Relaxed structures from a DFT study of one Sn atom on free-standing pristine monolayer 1T-HfS2

They can include metastable forms and reference structures, such as a clean host or a free molecule. Learned potentials proposed many of the starting structures, and made any amorphous part.

A slab (Hf16S32Sn), relaxed in r2SCAN+rVV10:
49
Lattice="14.5334 0 0 -7.2667 12.5863 0 0 0 17" pbc="T T F"
S 0.975 2.658 6.217
S 11.738 2.659 6.221
S 6.359 11.984 6.212
S 4.576 2.654 6.331
S 8.139 2.655 6.33
S 2.769 5.78 6.326
S 9.943 5.781 6.327
S -2.738 8.908 6.346
S 0.918 8.908 6.345
S 4.553 8.869 6.327
S 8.163 8.867 6.331
S -0.91 12.076 6.345
S -0.91 5.756 6.358
S 6.358 5.769 6.393
S -4.553 12.068 6.353
S 2.735 12.069 6.356
Hf 13.622 1.573 7.391
Hf 2.79 1.615 7.714
Hf 9.919 1.616 7.716
Hf 0.98 4.763 7.715
Hf 11.733 4.763 7.713
Hf 4.541 10.933 7.714
Hf 8.169 10.936 7.713
Hf 6.356 1.571 7.816
Hf 4.56 4.734 7.837
Hf 8.15 4.735 7.84
Hf 6.355 7.844 7.839
Hf -4.542 7.873 7.816
Hf -0.91 7.874 7.775
Hf 2.722 7.87 7.815
Hf -2.724 11.013 7.771
Hf 0.902 11.009 7.771
S 0.832 0.567 9.132
S 11.883 0.568 9.133
S -0.911 3.586 9.132
S 4.505 0.536 9.223
S 8.207 0.535 9.22
S 2.691 3.655 9.208
S 10.022 3.654 9.208
S -2.72 6.785 9.22
S 0.899 6.786 9.222
S -4.57 9.99 9.223
S -0.91 9.966 9.215
S 2.748 9.989 9.222
S 6.356 10.002 9.208
S 6.355 3.663 9.281
S 4.53 6.823 9.279
S 8.18 6.824 9.281
Sn -0.912 1.58 10.788

A slab (Hf16S32Sn), relaxed in r2SCAN+rVV10:
49
Lattice="14.5334 0 0 -7.2667 12.5863 0 0 0 17" pbc="T T F"
S 0.941 2.628 6.264
S 4.575 2.642 6.308
S 8.136 2.644 6.309
S 11.773 2.628 6.263
S 6.358 5.728 6.308
S -0.91 5.766 6.295
S 2.742 5.758 6.327
S 9.968 5.759 6.329
S -2.732 8.918 6.296
S 0.909 8.917 6.293
S 4.553 8.884 6.262
S 8.162 8.883 6.264
S -4.522 12.09 6.264
S -0.912 12.087 6.328
S 2.701 12.092 6.261
S 6.358 12.063 6.263
Hf -0.91 1.636 7.595
Hf -6.308 10.983 7.593
Hf 4.487 10.984 7.591
Hf 2.81 1.625 7.696
Hf 9.902 1.624 7.696
Hf -2.73 4.736 7.737
Hf 0.909 4.736 7.741
Hf 6.356 7.765 7.695
Hf -4.531 7.858 7.744
Hf -0.911 7.868 7.733
Hf 2.712 7.858 7.738
Hf -2.713 11.01 7.74
Hf 0.891 11.008 7.736
Hf 6.356 1.566 7.814
Hf 4.531 4.725 7.808
Hf 8.181 4.724 7.813
S -0.911 3.63 9.146
S -4.581 9.987 9.147
S 2.76 9.987 9.143
S 0.873 0.505 9.172
S 4.511 0.521 9.208
S 8.202 0.52 9.205
S 11.84 0.505 9.171
S 10.008 3.649 9.206
S 2.707 3.651 9.206
S 6.355 3.673 9.231
S -2.727 6.817 9.192
S 0.909 6.819 9.191
S 4.55 6.844 9.204
S 8.161 6.844 9.207
S -0.909 9.967 9.191
S 6.354 10.004 9.17
Sn 6.356 12.061 10.739

A slab (Hf16S32Sn), relaxed in r2SCAN+rVV10:
49
Lattice="14.5334 0 0 -7.2667 12.5863 0 0 0 17" pbc="T T F"
S 8.171 8.88 6.213
S -4.475 12.145 6.216
S 6.287 12.144 6.213
S 4.586 2.678 6.328
S 11.759 2.678 6.326
S -0.922 5.806 6.344
S 2.735 5.805 6.344
S 6.367 5.766 6.329
S 9.977 5.766 6.326
S 0.906 8.973 6.344
S -0.877 12.139 6.328
S 2.688 12.139 6.328
S 0.907 2.653 6.355
S 8.172 2.666 6.393
S -2.738 8.966 6.355
S 4.55 8.965 6.354
Hf -6.36 11.057 7.387
Hf 2.795 1.657 7.714
Hf 13.551 1.657 7.712
Hf 6.359 7.83 7.713
Hf 9.988 7.828 7.712
Hf -2.656 11.099 7.714
Hf 4.472 11.099 7.713
Hf 6.379 1.63 7.839
Hf 9.968 1.63 7.838
Hf 8.173 4.739 7.838
Hf -2.725 4.765 7.813
Hf 0.906 4.769 7.771
Hf 4.537 4.766 7.814
Hf -0.906 7.907 7.771
Hf 2.719 7.908 7.77
Hf 0.907 11.053 7.814
S 0.906 0.48 9.13
S -4.62 10.051 9.13
S 6.432 10.052 9.129
S 4.508 0.55 9.208
S 11.838 0.55 9.207
S -0.903 3.681 9.22
S 2.715 3.682 9.22
S -2.753 6.885 9.22
S 0.907 6.862 9.213
S 4.566 6.886 9.221
S 8.173 6.898 9.207
S -0.943 10.018 9.22
S 2.757 10.018 9.221
S 8.174 0.559 9.28
S 6.349 3.72 9.28
S 9.998 3.72 9.279
Sn -6.36 11.057 10.787

A slab (Hf16S32Sn), relaxed in r2SCAN+rVV10:
49
Lattice="14.5334 0 0 -7.2667 12.5863 0 0 0 17" pbc="T T F"
Sn 2.681 1.546 6.212
S 0.86 8.883 7.722
S 4.51 8.884 7.719
S 2.685 12.046 7.719
S 8.101 2.586 7.778
S 11.802 2.586 7.781
S -0.922 5.72 7.779
S 2.684 5.706 7.792
S 6.294 5.719 7.778
S 9.951 5.744 7.786
S -2.773 8.923 7.779
S 8.144 8.921 7.781
S -0.98 12.055 7.792
S 6.35 12.055 7.791
S 0.946 2.554 7.868
S 4.429 2.553 7.869
S -4.579 12.124 7.868
Hf 9.95 1.551 9.187
Hf 8.14 4.696 9.23
Hf 11.765 4.699 9.225
Hf -0.95 7.84 9.186
Hf 6.322 7.837 9.186
Hf 9.955 7.835 9.231
Hf 2.685 7.864 9.163
Hf 0.889 10.974 9.16
Hf 4.479 10.973 9.159
Hf 6.385 1.507 9.288
Hf 13.514 1.505 9.286
Hf 0.871 4.776 9.288
Hf 4.5 4.772 9.284
Hf -2.691 10.948 9.286
Hf 8.063 10.946 9.283
Hf 2.687 1.548 9.611
S -0.936 3.639 10.643
S 6.309 3.641 10.648
S 2.686 9.94 10.606
S -4.581 9.954 10.644
S 8.173 0.466 10.669
S 11.736 0.465 10.672
S 9.954 3.632 10.655
S -2.75 6.798 10.656
S 0.884 6.839 10.675
S 4.493 6.838 10.668
S 8.124 6.799 10.656
S -0.899 9.928 10.673
S 6.274 9.927 10.671
S 0.803 0.459 10.779
S 4.572 0.462 10.788
S 2.691 3.724 10.786
